Relaxed point defects in LiCu6 (R-3)

Each is one defect in a periodic cell, named by the atoms that it adds and removes. Nearby atoms may have rearranged, and its site needn't be the most stable one. Unless it was free, the lattice is the bulk crystal's, which may come from another functional.

Al in place of one Cu atom (AlCu83Li14), relaxed in r2SCAN:
98
Lattice="10.053 1.9347 -4.1485 6.702 -7.7388 4.1485 -3.351 -9.6735 -4.1485" pbc="T T T"
Cu 9.109 -10.794 -6.242
Cu 7.209 -9.124 -6.197
Cu 2.848 -8.295 -6.248
Cu 5.243 -7.494 -6.224
Cu 7.672 -6.613 -6.222
Cu 8.154 -4.123 -6.243
Cu 11.508 -13.801 -4.173
Cu 9.562 -12.156 -4.167
Li 3.354 -9.682 -4.153
Li 10.063 -9.674 -4.15
Cu -0.948 -8.866 -4.177
Cu 5.76 -8.872 -4.164
Cu 1.444 -8.007 -4.172
Cu 8.167 -8.004 -4.165
Al 6.195 -6.364 -4.192
Cu 9.108 -3.047 -4.163
Cu 9.557 -0.539 -4.166
Cu 7.206 -12.996 -4.12
Cu 5.257 -11.351 -4.122
Cu 11.959 -11.341 -4.13
Cu 0.956 -10.487 -4.131
Cu 7.663 -10.489 -4.119
Cu 3.828 -7.206 -4.124
Cu 10.559 -7.183 -4.131
Cu 1.899 -5.546 -4.119
Cu 8.608 -5.529 -4.126
Cu 4.302 -4.664 -4.123
Cu 11.01 -4.671 -4.123
Li 6.712 -3.794 -4.149
Cu 7.202 -1.367 -4.127
Cu 5.255 -15.218 -2.051
Li 3.356 -13.542 -2.077
Li 10.062 -13.547 -2.068
Cu 5.755 -12.739 -2.093
Cu 12.457 -12.723 -2.101
Cu 1.458 -11.867 -2.101
Cu 8.16 -11.878 -2.091
Cu 3.857 -11.062 -2.052
Cu 10.554 -11.056 -2.054
Cu -0.485 -10.218 -2.099
Cu 6.212 -10.235 -2.091
Cu 12.902 -10.208 -2.103
Cu 1.911 -9.41 -2.058
Cu 11.003 -8.54 -2.058
Li 0.006 -7.735 -2.073
Li 13.402 -7.732 -2.082
Cu 2.397 -6.929 -2.093
Cu 9.107 -6.924 -2.094
Cu 4.797 -6.07 -2.087
Cu 11.505 -6.057 -2.099
Cu 7.198 -5.258 -2.056
Cu 13.903 -5.25 -2.05
Cu 2.849 -4.419 -2.094
Cu 9.558 -4.409 -2.094
Li 3.349 -1.939 -2.076
Li 10.059 -1.926 -2.067
Cu 5.748 -1.13 -2.103
Cu 8.152 -0.267 -2.094
Cu 7.658 -14.357 -2.047
Cu 8.609 -9.418 -2.049
Cu 4.31 -8.551 -2.048
Li 6.721 -7.776 -2.016
Cu 0.495 -5.254 -2.045
Cu 5.25 -3.605 -2.05
Cu 11.957 -3.6 -2.045
Cu 0.95 -2.745 -2.043
Cu 7.658 -2.741 -2.048
Cu 3.853 -14.926 0.017
Cu 6.204 -14.093 -0.019
Cu 4.304 -12.416 0.025
Li 6.704 -11.613 0.006
Cu 2.402 -10.793 -0.03
Cu 9.098 -10.798 -0.02
Cu 4.806 -9.934 -0.022
Cu 11.497 -9.922 -0.029
Cu 7.202 -9.134 0.035
Cu 2.857 -8.283 -0.024
Cu 9.55 -8.284 -0.025
Cu 5.252 -7.475 0.03
Cu 11.95 -7.472 0.017
Cu 7.656 -6.609 0.028
Cu 14.352 -6.613 0.015
Li 3.351 -5.801 0.006
Li 10.055 -5.801 0.001
Cu 5.753 -4.994 -0.021
Cu 12.455 -4.992 -0.02
Cu 1.454 -4.127 -0.017
Cu 8.155 -4.132 -0.023
Cu 3.851 -3.322 0.024
Cu 6.207 -2.485 -0.024
Cu 1.904 -1.67 0.025
Cu 5.249 -11.342 2.102
Cu 5.75 -8.861 2.055
Cu 8.152 -8.001 2.052
Cu 10.551 -7.196 2.092
Cu 6.205 -6.349 2.052
Cu 4.307 -4.676 2.098
Li 6.705 -7.735 4.144
